Relaxed structures from a DFT study of these cases:
- tetrakis(dimethylamido)hafnium adsorbed on a full inhibitor layer of butylphosphonic acid (bound by BuPO3H2 + OH* → PC4H10O3* + H2O; 4.7 per nm²) on amorphous Ta2O5 with 4.7 OH per nm²
- the reaction [C4H9O3P]H* + Hf(NMe2)4 → [C4H9O3P]Hf(NMe2)3* + HNMe2 (Hf(NMe2)4 = tetrakis(dimethylamido)hafnium) at a full inhibitor layer of butylphosphonic acid (bound by BuPO3H2 + OH* → PC4H10O3* + H2O; 4.7 per nm²) on amorphous Ta2O5 with 4.7 OH per nm²
- tetrakis(dimethylamido)hafnium adsorbed on a full inhibitor layer of butylphosphonic acid (bound by BuPO3H2 + OH* → PC4H10O3* + H2O; 4.7 per nm²), less one molecule per cell, on amorphous Ta2O5 with 4.7 OH per nm²
- the reaction [C4H9O3P]H* + Hf(NMe2)4 → [C4H9O3P]Hf(NMe2)3* + HNMe2 (Hf(NMe2)4 = tetrakis(dimethylamido)hafnium) at a full inhibitor layer of butylphosphonic acid (bound by BuPO3H2 + OH* → PC4H10O3* + H2O; 4.7 per nm²), less one molecule per cell, on amorphous Ta2O5 with 4.7 OH per nm²
- the reaction O-H* + Hf(NMe2)4 → O-Hf(NMe2)3* + HNMe2 (Hf(NMe2)4 = tetrakis(dimethylamido)hafnium) at a full inhibitor layer of butylphosphonic acid (bound by BuPO3H2 + OH* → PC4H10O3* + H2O; 4.7 per nm²), less one molecule per cell, on amorphous Ta2O5 with 4.7 OH per nm²

They can include metastable forms and reference structures, such as a clean host or a free molecule. Learned potentials proposed many of the starting structures, and made any amorphous part.

A slab (C32H90HfN4O78P6Ta24), relaxed in r2SCAN+rVV10 with the first 49 atoms held:
235
Lattice="11.1278 0 0 -0.443 11.4116 0 0 0 35" pbc="T T F"
H 3.724 9.519 6
H 2.882 7.387 6.176
O 2.842 9.295 6.318
O 2.924 6.495 6.567
H 0.595 9.244 6.573
H 1.854 0.684 7.546
O 0.745 9.534 7.479
H 6.773 5.905 7.679
O 9.882 7.999 7.74
O 7.698 6.181 7.752
O 4.599 10.291 7.785
O 2.536 0.328 8.125
O 4.84 5.154 8.054
Ta 2.679 9.712 8.248
Ta 3.183 6.081 8.387
O 7.596 0.341 8.471
O 9.711 10.951 8.577
H 5.228 4.593 8.747
O 1.61 5.16 8.701
O 10.525 2.332 8.774
O 10.202 5.142 8.752
Ta 9.133 6.652 8.841
O 3.209 7.957 8.753
Ta 5.841 0.005 9.033
O 1.934 2.64 8.963
Ta 10.502 9.309 9.037
O 4.866 1.625 9.154
Ta 9.224 1.087 9.33
Ta 0.371 3.85 9.551
O 7.918 2.576 9.663
O 1.227 9.525 9.707
Ta 3.028 1.444 9.814
O 8.508 8.423 9.819
O 3.427 10.754 9.916
O -0.254 7.551 10.129
O 3.652 5.793 10.381
O 8.093 5.995 10.474
O 5.946 4.169 10.618
O 5.814 10.594 10.649
Ta 7.89 4.029 10.814
O 9.86 3.814 10.904
O 9.649 0.663 11.041
O 5.704 8.032 10.97
O 10.435 9.963 11.014
O 1.763 1.004 11.234
O 3.557 2.826 11.165
O 1.224 3.877 11.188
Ta 7.494 7.897 11.373
O 2.809 8.551 11.393
Ta 0.795 8.446 11.533
Ta 4.301 4.596 11.567
Ta 4.347 9.543 11.611
Ta -0.264 11.366 12.27
O 1.31 6.799 12.409
O -0.07 1.979 12.53
O 10.041 7.965 12.532
O 8.034 3.668 12.62
O 7.6 9.345 12.611
Ta 1.986 2.605 12.684
O 3.744 11.012 12.69
O 0.877 9.874 12.819
O 7.711 6.702 12.941
Ta 10.06 3.501 13.002
O 2.876 4.609 12.97
O 5.402 5.293 12.984
O 10.493 5.348 13.189
O 4.859 8.73 13.298
O 9.509 11.115 13.539
O 1.623 0.786 13.707
O 3.571 2.194 13.652
O 0.864 3.678 13.887
Ta 1.41 5.672 13.912
Ta 9.673 6.989 14.048
Ta 3.446 0.343 14.309
Ta 6.648 5.712 14.312
Ta 8.201 10.011 14.335
O 2.907 6.852 14.564
O 9.366 3.049 14.67
O 0.199 7.063 14.83
Ta 4.057 8.213 14.923
O 8.534 5.55 14.976
O 8.659 8.354 15.024
O 3.131 9.83 14.973
O 5.136 0.903 15.16
O 5.827 7.097 15.231
O 6.62 10.523 15.186
O 6.585 4.164 15.43
O 1.374 5.082 15.926
O 7.619 1.869 15.988
O 9.173 10.793 16.005
O 2.761 0.658 16.242
Ta 8.33 3.723 16.167
Ta 6.425 0.526 16.435
O 10.209 4.239 16.736
H 6.495 7.525 16.719
O 4.209 8.168 16.93
P 0.38 4.959 17.073
O 4.348 11.057 17.425
O 7.878 5.304 17.455
P 8.828 10.6 17.474
P 3.353 0.173 17.569
O -0.043 6.35 17.645
O 6.957 7.644 17.596
H 8.369 8.517 17.627
H 0.684 7.043 17.665
O 7.36 10.965 17.736
H 0.215 0.189 17.903
H 1.046 2.944 17.917
O 1.872 8.07 17.906
O 9.091 9.123 17.923
H 1.868 9.569 17.939
O 6.164 1.679 18.128
P 3.325 7.712 18.107
O 8.338 2.944 18.156
O 1.965 10.545 18.23
C 1.125 3.951 18.338
O 3.426 6.159 18.267
H 3.861 2.341 18.399
H 2.182 4.201 18.417
P 7.184 6.274 18.364
C 10.424 0.107 18.49
H 4.381 5.9 18.454
H 10.032 1.122 18.618
C 3.309 1.481 18.783
H 2.264 1.777 18.872
O 5.854 5.76 18.891
P 7.17 2.429 19.003
H 9.222 6.998 19.327
H 6.112 4.412 19.361
H 4.029 9.546 19.412
H 10.466 4.169 19.538
H 5.059 8.146 19.627
C 4.016 8.467 19.575
H -0.314 9.895 19.617
C 0.419 4.059 19.692
C 8.25 6.698 19.731
O 6.41 3.527 19.793
C 10.278 10.825 19.826
H 8.358 0.607 19.981
H 4.904 0.793 20.043
H 0.922 6.134 19.974
C 3.846 1.044 20.144
H 7.452 8.669 20.102
H 1.291 0.639 20.212
H 0.554 3.12 20.24
H 8.401 5.75 20.261
H 9.347 10.527 20.325
C 7.753 1.424 20.367
H 3.341 0.126 20.464
C 0.947 5.204 20.549
C 7.662 7.752 20.666
H 2.204 8.341 20.746
C 0.424 0.275 20.762
H 6.855 0.966 20.795
H 4.042 3.07 20.831
H 2.003 5.014 20.775
C 3.269 8.101 20.857
H 9.414 2.643 21.017
H 3.323 7.02 21.017
H 10.979 1.16 21.054
H 6.701 7.393 21.051
C 3.661 2.117 21.21
C 8.493 2.228 21.44
H 2.588 2.259 21.393
H 9.53 8.461 21.457
H 10.238 5.601 21.618
H 7.882 3.085 21.74
H 1.07 10.081 21.713
C 0.155 5.372 21.836
C 8.574 8.086 21.839
H 3.705 9.908 21.933
H 5.689 4.57 21.951
C 0.45 10.935 21.998
H 4.916 8.661 22.118
C 3.834 8.828 22.072
H 7.629 10 22.214
H 5.217 6.244 22.278
H 9.298 0.456 22.356
H 5.455 1.758 22.368
H 0.168 4.458 22.433
H 8.806 7.173 22.395
C 4.37 1.763 22.51
H 0.551 6.182 22.454
H 4.072 4.926 22.574
C 5.127 5.21 22.646
H -0.394 10.55 22.579
H 1.486 0.163 22.657
C 8.819 1.387 22.669
C 7.936 9.109 22.768
H 4.077 0.77 22.864
H 7.884 1.094 23.161
H 10.697 2.324 23.201
H 7.039 8.701 23.242
H 4.147 2.478 23.305
H 7.631 4.857 23.405
C 3.192 8.392 23.381
H 2.106 8.517 23.351
H 1.907 3.536 23.529
H 3.403 7.339 23.59
H 8.616 9.424 23.562
C 9.725 2.112 23.654
H 7.174 6.506 23.861
H 9.29 3.065 23.966
N 5.608 5.084 24.002
C 7.008 5.445 24.099
H 3.57 8.975 24.224
H 2.318 5.091 24.268
C 2.016 4.058 24.494
H 9.902 1.514 24.55
H 2.407 1.444 24.819
H 6.252 2.281 24.966
H 1.017 4.112 24.953
H 7.39 5.269 25.111
N 2.98 3.406 25.352
C 2.57 2.07 25.711
Hf 4.669 4.479 25.712
C 6.593 2.267 26.009
H 7.687 2.388 25.995
H 5.635 7.387 26
H 3.333 1.589 26.325
H 1.627 2.073 26.278
H 6.377 1.266 26.411
H 4.138 8.191 26.492
N 5.941 3.312 26.777
N 4.199 6.105 26.843
C 4.849 7.395 26.761
H 2.343 6.86 27.53
H 5.308 7.681 27.72
H 2.626 5.139 27.845
C 3.11 6.118 27.799
C 6.403 3.359 28.143
H 7.49 3.531 28.2
H 6.199 2.416 28.672
H 5.905 4.165 28.684
H 3.462 6.366 28.811

A slab (C32H90HfN4O78P6Ta24), relaxed in r2SCAN+rVV10 with the first 49 atoms held:
235
Lattice="11.1278 0 0 -0.443 11.4116 0 0 0 35" pbc="T T F"
H 3.724 9.519 6
H 2.882 7.387 6.176
O 2.842 9.295 6.318
O 2.924 6.495 6.567
H 0.595 9.244 6.573
H 1.854 0.684 7.546
O 0.745 9.534 7.479
H 6.773 5.905 7.679
O 9.882 7.999 7.74
O 7.698 6.181 7.752
O 4.599 10.291 7.785
O 2.536 0.328 8.125
O 4.84 5.154 8.054
Ta 2.679 9.712 8.248
Ta 3.183 6.081 8.387
O 7.596 0.341 8.471
O 9.711 10.951 8.577
H 5.228 4.593 8.747
O 1.61 5.16 8.701
O 10.525 2.332 8.774
O 10.202 5.142 8.752
Ta 9.133 6.652 8.841
O 3.209 7.957 8.753
Ta 5.841 0.005 9.033
O 1.934 2.64 8.963
Ta 10.502 9.309 9.037
O 4.866 1.625 9.154
Ta 9.224 1.087 9.33
Ta 0.371 3.85 9.551
O 7.918 2.576 9.663
O 1.227 9.525 9.707
Ta 3.028 1.444 9.814
O 8.508 8.423 9.819
O 3.427 10.754 9.916
O -0.254 7.551 10.129
O 3.652 5.793 10.381
O 8.093 5.995 10.474
O 5.946 4.169 10.618
O 5.814 10.594 10.649
Ta 7.89 4.029 10.814
O 9.86 3.814 10.904
O 9.649 0.663 11.041
O 5.704 8.032 10.97
O 10.435 9.963 11.014
O 1.763 1.004 11.234
O 3.557 2.826 11.165
O 1.224 3.877 11.188
Ta 7.494 7.897 11.373
O 2.809 8.551 11.393
Ta 0.795 8.446 11.533
Ta 4.302 4.595 11.567
Ta 4.347 9.544 11.61
Ta -0.263 11.366 12.27
O 1.308 6.799 12.406
O -0.07 1.979 12.534
O 10.038 7.964 12.531
O 8.033 3.667 12.621
O 7.596 9.348 12.607
Ta 1.985 2.606 12.684
O 3.745 11.014 12.691
O 0.876 9.873 12.82
O 7.708 6.703 12.941
Ta 10.058 3.501 13.004
O 2.874 4.61 12.968
O 5.403 5.28 12.992
O 10.494 5.349 13.188
O 4.858 8.732 13.297
O 9.507 11.114 13.534
O 1.628 0.785 13.709
O 3.573 2.198 13.651
O 0.864 3.678 13.886
Ta 1.409 5.672 13.909
Ta 9.674 6.99 14.05
Ta 3.451 0.349 14.31
Ta 6.649 5.712 14.316
Ta 8.197 10.012 14.331
O 2.905 6.857 14.559
O 9.367 3.06 14.674
O 0.2 7.063 14.831
Ta 4.058 8.213 14.921
O 8.54 5.553 14.978
O 8.655 8.355 15.021
O 3.138 9.836 14.979
O 5.147 0.914 15.155
O 5.828 7.101 15.226
O 6.623 10.53 15.191
O 6.589 4.182 15.46
O 1.378 5.076 15.92
O 7.631 1.88 15.998
O 9.174 10.795 15.993
Ta 8.338 3.73 16.182
O 2.779 0.677 16.251
Ta 6.429 0.54 16.434
H 6.478 7.515 16.74
O 10.227 4.204 16.753
O 4.212 8.15 16.926
P 0.395 4.94 17.074
O 4.361 11.051 17.415
O 7.931 5.335 17.46
P 8.834 10.598 17.462
P 3.361 0.155 17.567
O -0.042 6.329 17.642
O 6.936 7.642 17.616
H 8.336 8.521 17.62
H 0.685 7.021 17.662
O 7.376 10.995 17.739
H 0.277 0.036 17.913
H 1.078 2.932 17.936
O 1.88 8.039 17.907
O 9.072 9.115 17.903
H 1.877 9.527 17.901
O 6.141 1.706 18.119
P 3.338 7.707 18.115
O 8.312 2.963 18.176
O 1.972 10.505 18.188
C 1.176 3.947 18.331
O 3.461 6.16 18.308
H 2.237 4.192 18.361
P 7.211 6.275 18.38
C 10.462 0.065 18.465
H 10.151 1.114 18.513
H 3.86 2.285 18.52
H 4.418 5.904 18.49
C 3.308 1.402 18.844
O 5.896 5.729 18.91
H 2.259 1.683 18.955
P 7.154 2.419 19.02
H 9.235 7.052 19.331
H 4.301 9.525 19.28
H 6.134 4.393 19.413
H 10.57 4.132 19.62
C 4.043 8.501 19.557
C 0.534 4.083 19.714
C 8.273 6.73 19.741
H 4.987 7.98 19.74
H 10.711 9.886 19.733
O 6.41 3.501 19.849
H 0.876 6.2 19.938
C 10.192 10.842 19.851
H 8.77 1.027 20.024
H 4.893 0.604 20.068
H 7.491 8.703 20.124
H 7.158 0.404 20.233
C 3.836 0.863 20.173
C 7.761 1.313 20.309
H 0.749 3.176 20.289
H 8.455 5.789 20.274
H 9.215 10.599 20.286
H 1.304 0.418 20.443
H 2.872 11.342 20.416
C 1.057 5.28 20.5
H 2.145 5.187 20.587
H 2.273 9.081 20.646
C 7.666 7.773 20.677
C 0.281 0.322 20.809
H 10.98 1.328 20.79
C 3.161 8.459 20.804
H 2.795 7.44 20.973
H 6.687 7.423 21.02
H 4.291 2.721 21.135
C 3.657 1.85 21.316
H 2.622 2.216 21.323
H 8.428 3.879 21.504
H 9.733 2.717 21.553
H 4.582 4.797 21.595
H 9.534 8.377 21.554
C 7.767 1.849 21.745
H 10.475 5.521 21.808
C 0.43 5.384 21.88
C 8.54 8.062 21.891
H 4.306 9.945 21.853
H 6.768 2.19 22.029
C 8.769 2.968 22.006
C 3.926 8.934 22.035
H 4.81 8.3 22.163
H 7.766 10.056 22.235
C -0.161 11.214 22.238
H 0.222 10.191 22.284
H 8.008 1.005 22.404
H 3.832 6.148 22.45
H 0.834 6.229 22.445
H 0.606 4.476 22.463
H 6.812 5.192 22.48
H 8.689 7.136 22.459
C 4.136 5.097 22.555
H 9.954 11.203 22.649
H 5.018 0.879 22.7
C 3.983 1.231 22.666
H 3.233 4.499 22.702
C 7.931 9.128 22.791
H 0.9 0.423 22.891
H 3.34 0.369 22.864
H 6.165 6.669 23.214
H 6.962 8.809 23.182
H 2.196 9.524 23.205
C 3.095 8.911 23.309
C 6.318 5.591 23.38
H 3.841 1.947 23.479
C 8.96 3.224 23.495
N 5.065 4.918 23.649
H 2.774 7.894 23.553
H 8.575 9.357 23.642
H 9.588 4.098 23.678
H 9.439 2.365 23.974
H 8.001 3.39 23.992
H 1.427 3.045 24.246
H 7.013 5.485 24.219
H 3.66 9.294 24.162
H 2.005 4.634 24.773
H 5.659 1.475 25.021
C 1.823 3.605 25.11
H 7.41 1.523 25.237
H 2.436 0.994 25.354
H 5.16 7.268 25.379
Hf 4.733 4.128 25.5
N 3.033 3.005 25.633
C 6.452 1.717 25.74
H 1.024 3.649 25.866
C 2.796 1.675 26.142
N 6.341 3.09 26.195
C 4.827 7.147 26.412
H 3.922 7.761 26.544
H 6.366 1.001 26.572
H 3.713 1.25 26.556
H 8.395 3.376 26.608
N 4.576 5.755 26.707
H 2.038 1.677 26.939
C 7.41 3.454 27.095
H 5.6 7.568 27.072
H 7.281 4.482 27.438
H 7.437 2.801 27.98
C 4.103 5.566 28.064
H 3.904 4.508 28.262
H 3.171 6.119 28.256
H 4.845 5.906 28.802

A slab (C32H90HfN4O78P6Ta24), relaxed in r2SCAN+rVV10 with the first 49 atoms held:
235
Lattice="11.1278 0 0 -0.443 11.4116 0 0 0 35" pbc="T T F"
H 3.724 9.519 6
H 2.882 7.387 6.176
O 2.842 9.295 6.318
O 2.924 6.495 6.567
H 0.595 9.244 6.573
H 1.854 0.684 7.546
O 0.745 9.534 7.479
H 6.773 5.905 7.679
O 9.882 7.999 7.74
O 7.698 6.181 7.752
O 4.599 10.291 7.785
O 2.536 0.328 8.125
O 4.84 5.154 8.054
Ta 2.679 9.712 8.248
Ta 3.183 6.081 8.387
O 7.596 0.341 8.471
O 9.711 10.951 8.577
H 5.228 4.593 8.747
O 1.61 5.16 8.701
O 10.525 2.332 8.774
O 10.202 5.142 8.752
Ta 9.133 6.652 8.841
O 3.209 7.957 8.753
Ta 5.841 0.005 9.033
O 1.934 2.64 8.963
Ta 10.502 9.309 9.037
O 4.866 1.625 9.154
Ta 9.224 1.087 9.33
Ta 0.371 3.85 9.551
O 7.918 2.576 9.663
O 1.227 9.525 9.707
Ta 3.028 1.444 9.814
O 8.508 8.423 9.819
O 3.427 10.754 9.916
O -0.254 7.551 10.129
O 3.652 5.793 10.381
O 8.093 5.995 10.474
O 5.946 4.169 10.618
O 5.814 10.594 10.649
Ta 7.89 4.029 10.814
O 9.86 3.814 10.904
O 9.649 0.663 11.041
O 5.704 8.032 10.97
O 10.435 9.963 11.014
O 1.763 1.004 11.234
O 3.557 2.826 11.165
O 1.224 3.877 11.188
Ta 7.494 7.897 11.373
O 2.809 8.551 11.393
Ta 0.795 8.446 11.533
Ta 4.302 4.597 11.567
Ta 4.347 9.542 11.611
Ta -0.264 11.366 12.27
O 1.31 6.8 12.409
O -0.071 1.979 12.531
O 10.039 7.965 12.53
O 8.036 3.665 12.62
O 7.598 9.345 12.613
Ta 1.987 2.603 12.684
O 3.742 11.009 12.692
O 0.876 9.873 12.819
O 7.711 6.703 12.94
Ta 10.06 3.502 13.001
O 2.877 4.608 12.971
O 5.399 5.305 12.981
O 10.493 5.349 13.19
O 4.857 8.725 13.298
O 9.509 11.114 13.539
O 1.621 0.784 13.708
O 3.57 2.19 13.653
O 0.865 3.678 13.885
Ta 1.411 5.672 13.911
Ta 9.673 6.99 14.048
Ta 3.441 0.338 14.31
Ta 6.646 5.716 14.311
Ta 8.2 10.011 14.336
O 2.907 6.848 14.572
O 9.372 3.055 14.676
O 0.199 7.067 14.827
Ta 4.061 8.209 14.926
O 8.532 5.554 14.976
O 8.663 8.356 15.027
O 3.134 9.826 14.975
O 5.133 0.901 15.159
O 5.83 7.097 15.238
O 6.617 10.517 15.189
O 6.583 4.151 15.404
O 1.357 5.079 15.921
O 7.62 1.864 15.989
O 9.168 10.803 16.005
O 2.758 0.651 16.244
Ta 8.32 3.721 16.162
Ta 6.421 0.523 16.432
O 10.187 4.26 16.758
H 6.508 7.545 16.752
O 4.225 8.172 16.934
P 0.371 4.965 17.075
O 7.822 5.302 17.432
O 4.345 11.054 17.427
P 8.827 10.614 17.476
P 3.35 0.17 17.573
O 6.974 7.66 17.625
H 8.383 8.531 17.645
O -0.029 6.361 17.655
H 0.709 7.043 17.679
O 7.356 10.968 17.74
H 0.209 0.213 17.903
H 1.015 2.941 17.901
O 1.893 8.07 17.923
O 9.105 9.141 17.931
H 1.873 9.566 17.953
O 6.145 1.682 18.115
P 3.35 7.728 18.122
O 8.314 2.956 18.16
O 1.965 10.544 18.24
C 1.133 3.945 18.318
H 2.199 4.172 18.345
O 3.462 6.177 18.301
H 3.854 2.34 18.395
P 7.205 6.283 18.382
C 10.416 0.134 18.488
H 4.416 5.928 18.503
H 10.02 1.148 18.605
C 3.298 1.484 18.779
H 2.251 1.78 18.847
P 7.141 2.436 18.995
O 5.887 5.803 18.966
H 9.293 6.975 19.258
H 6.111 4.44 19.378
H 4.159 9.571 19.361
H 10.544 4.142 19.625
C 4.049 8.506 19.578
H -0.298 9.948 19.638
C 0.507 4.057 19.709
C 8.341 6.67 19.703
H 5.059 8.102 19.685
O 6.369 3.527 19.781
C 10.27 10.867 19.833
H 8.347 0.629 19.98
H 0.807 6.165 20.049
H 4.871 0.816 20.076
H 1.255 0.718 20.222
C 3.811 1.067 20.155
H 8.518 5.71 20.204
H 7.607 8.645 20.17
H 0.698 3.126 20.253
H 9.343 10.553 20.326
C 7.717 1.429 20.361
H 3.302 0.154 20.482
C 1.072 5.215 20.523
H 2.165 5.157 20.491
C 7.809 7.704 20.694
H 2.212 8.637 20.701
C 0.386 0.35 20.766
H 6.823 0.948 20.771
H 3.982 3.108 20.784
C 3.232 8.262 20.845
H 10.921 1.23 21.029
H 9.334 2.691 21.039
H 3.136 7.186 21.019
H 6.852 7.357 21.098
C 3.609 2.165 21.193
C 8.42 2.245 21.447
H 2.536 2.305 21.369
H 9.731 8.311 21.444
H 7.78 3.08 21.745
H 5.432 4.607 21.785
C 8.772 7.965 21.845
H 1.059 10.208 21.772
C 0.604 5.199 21.969
H 10.64 5.203 22.038
H 5.046 6.315 22.009
H 3.838 10.005 21.95
C 0.407 11.047 22.026
H 4.917 8.64 22.127
C 3.857 8.917 22.073
H 3.816 5.083 22.346
H 7.982 9.925 22.314
H 9.286 0.502 22.359
H 5.396 1.823 22.371
C 4.882 5.31 22.424
H 8.981 7.023 22.364
C 4.312 1.868 22.509
H 0.963 4.303 22.486
H 0.976 6.066 22.519
H 10.692 10.648 22.596
H 1.41 0.305 22.684
C 8.76 1.407 22.673
C 8.212 8.987 22.823
H 3.989 0.911 22.929
H 7.832 1.068 23.148
H 10.568 2.461 23.207
H 4.113 2.643 23.253
H 7.343 4.795 23.346
H 7.28 8.634 23.274
H 2.095 8.763 23.337
C 3.161 8.518 23.368
H 3.249 7.442 23.54
H 6.997 6.51 23.639
H 8.91 9.205 23.634
C 9.621 2.168 23.669
N 5.313 5.225 23.797
C 6.731 5.489 23.944
H 9.127 3.082 24.008
H 3.594 9.028 24.231
H 9.85 1.565 24.55
H 1.344 2.831 24.456
H 6.581 2.687 24.557
H 0.73 5.252 24.807
H 7.05 5.375 24.992
H 2.777 2.218 25.3
H 6.051 1.232 25.411
C 1.971 2.954 25.352
C 6.392 2.27 25.549
N 2.508 4.296 25.45
Hf 4.49 4.756 25.58
C 1.45 5.272 25.636
H 5.757 7.657 25.612
H 1.862 6.283 25.697
H 7.353 2.225 26.086
H 1.34 2.706 26.22
N 5.413 3.063 26.258
H 0.885 5.082 26.562
C 5.336 7.615 26.62
H 4.659 8.475 26.732
N 4.644 6.364 26.832
H 6.159 7.758 27.337
H 4.79 1.504 27.545
C 5.162 2.539 27.583
H 4.407 3.137 28.103
C 4.036 6.306 28.145
H 6.068 2.538 28.208
H 3.472 5.376 28.274
H 3.327 7.134 28.297
H 4.779 6.359 28.954

A slab (C24H66O78P6Ta24), relaxed in r2SCAN+rVV10 with the first 49 atoms held:
198
Lattice="11.1278 0 0 -0.443 11.4116 0 0 0 32.5" pbc="T T F"
H 3.724 9.519 6
H 2.882 7.387 6.176
O 2.842 9.295 6.318
O 2.924 6.495 6.567
H 0.595 9.244 6.573
H 1.854 0.684 7.546
O 0.745 9.534 7.479
H 6.773 5.905 7.679
O 9.882 7.999 7.74
O 7.698 6.181 7.752
O 4.599 10.291 7.785
O 2.536 0.328 8.125
O 4.84 5.154 8.054
Ta 2.679 9.712 8.248
Ta 3.183 6.081 8.387
O 7.596 0.341 8.471
O 9.711 10.951 8.577
H 5.228 4.593 8.747
O 1.61 5.16 8.701
O 10.525 2.332 8.774
O 10.202 5.142 8.752
Ta 9.133 6.652 8.841
O 3.209 7.957 8.753
Ta 5.841 0.005 9.033
O 1.934 2.64 8.963
Ta 10.502 9.309 9.037
O 4.866 1.625 9.154
Ta 9.224 1.087 9.33
Ta 0.371 3.85 9.551
O 7.918 2.576 9.663
O 1.227 9.525 9.707
Ta 3.028 1.444 9.814
O 8.508 8.423 9.819
O 3.427 10.754 9.916
O -0.254 7.551 10.129
O 3.652 5.793 10.381
O 8.093 5.995 10.474
O 5.946 4.169 10.618
O 5.814 10.594 10.649
Ta 7.89 4.029 10.814
O 9.86 3.814 10.904
O 9.649 0.663 11.041
O 5.704 8.032 10.97
O 10.435 9.963 11.014
O 1.763 1.004 11.234
O 3.557 2.826 11.165
O 1.224 3.877 11.188
Ta 7.494 7.897 11.373
O 2.809 8.551 11.393
Ta 0.795 8.444 11.533
Ta 4.301 4.597 11.567
Ta 4.347 9.543 11.605
Ta -0.266 11.364 12.273
O 1.309 6.801 12.411
O -0.07 1.975 12.53
O 10.037 7.963 12.531
O 8.035 3.661 12.618
O 7.606 9.34 12.622
Ta 1.988 2.603 12.682
O 3.748 11.014 12.682
O 0.877 9.872 12.819
O 7.705 6.698 12.936
Ta 10.061 3.498 12.998
O 2.874 4.611 12.969
O 5.397 5.303 12.98
O 10.498 5.345 13.185
O 4.862 8.73 13.293
O 9.52 11.109 13.561
O 1.628 0.784 13.705
O 3.575 2.196 13.651
O 0.865 3.673 13.885
Ta 1.407 5.669 13.912
Ta 9.67 6.981 14.044
Ta 3.452 0.343 14.301
Ta 6.643 5.711 14.311
Ta 8.212 9.998 14.35
O 2.901 6.849 14.568
O 9.373 3.048 14.669
O 0.192 7.063 14.83
Ta 4.054 8.212 14.912
O 8.531 5.537 14.961
O 8.648 8.331 15.029
O 3.129 9.832 14.962
O 5.151 0.897 15.147
O 5.816 7.091 15.238
O 6.632 10.517 15.197
O 6.579 4.142 15.396
O 1.344 5.078 15.919
O 7.639 1.859 15.986
O 9.184 10.734 16.051
O 2.779 0.665 16.236
Ta 8.319 3.713 16.157
Ta 6.429 0.528 16.432
H 6.451 7.538 16.747
O 10.181 4.238 16.752
O 4.201 8.199 16.92
P 0.366 4.94 17.077
O 7.826 5.31 17.406
O 4.365 11.067 17.427
P 8.815 10.557 17.518
P 3.369 0.18 17.562
O 6.893 7.633 17.637
O -0.035 6.32 17.689
H 0.683 7.025 17.679
H 8.255 8.495 17.7
H 1.126 2.911 17.773
O 7.356 10.985 17.751
O 1.849 8.074 17.851
H 1.885 9.564 17.888
O 9.004 9.077 17.986
H -0.171 11.321 18.01
O 6.115 1.739 18.087
O 3.37 6.13 18.134
P 3.295 7.689 18.056
O 8.311 2.951 18.17
O 1.996 10.533 18.207
H 3.741 2.377 18.286
C 1.133 3.88 18.282
H 4.319 5.85 18.331
P 7.106 6.227 18.346
H 2.173 4.183 18.399
C 10.444 0.029 18.527
H 10.173 1.089 18.452
C 3.295 1.502 18.759
O 5.759 5.703 18.809
H 2.235 1.711 18.903
P 7.127 2.439 18.996
H 6.054 4.389 19.363
H 9.108 6.918 19.409
H 10.455 3.803 19.472
H 5.05 8.349 19.503
C 0.412 3.82 19.629
C 3.959 8.37 19.575
H 3.665 9.423 19.596
O 6.407 3.544 19.821
C 8.145 6.536 19.761
H 0.688 9.676 19.829
H 7.962 0.423 19.927
H 4.759 0.471 19.982
H 10.277 8.862 19.955
C 10.134 11.02 20.002
C 3.955 1.201 20.113
H 0.662 2.87 20.121
H 0.519 5.916 20.099
H 8.333 5.528 20.151
C 7.615 1.367 20.339
C -0.277 9.711 20.332
H -0.014 0.416 20.513
H 4.434 2.117 20.468
H 7.52 8.46 20.514
H 9.148 10.982 20.471
C 0.794 4.964 20.563
H 1.884 4.981 20.673
C 7.523 7.414 20.845
H 2.382 7.478 20.76
C 3.465 7.639 20.822
H 6.669 1.157 20.85
H 9.593 2.049 20.868
H 3.921 6.643 20.858
H 2.154 11.138 20.894
H 6.477 7.127 20.996
C 2.995 0.704 21.184
H 2.132 1.38 21.242
C 8.604 1.982 21.327
H 8.302 3.008 21.564
H 10.178 4.8 21.841
C -0.079 9.583 21.838
C 0.139 4.838 21.93
H 9.328 7.506 22.005
C 3.784 8.406 22.097
H 0.409 8.64 22.099
H 4.841 8.699 22.089
H 3.21 9.338 22.098
C 8.269 7.291 22.169
H 0.541 10.395 22.227
H 8.839 0.119 22.38
H 0.457 3.923 22.436
H 10.096 9.622 22.373
H 4.562 0.001 22.512
C 3.669 0.631 22.547
H 8.22 6.249 22.504
C 8.685 1.176 22.62
H 0.388 5.682 22.577
H 3.981 1.625 22.875
H 7.704 9.246 22.92
H 7.719 1.231 23.134
H 10.772 1.551 23.054
C 7.706 8.203 23.248
H 3.005 0.219 23.311
H 4.062 6.687 23.388
H 2.421 7.328 23.392
C 3.476 7.61 23.356
C 9.798 1.65 23.542
H 6.674 7.935 23.49
H 9.669 2.702 23.808
H 8.29 8.145 24.168
H 3.699 8.181 24.259
H 9.829 1.07 24.465
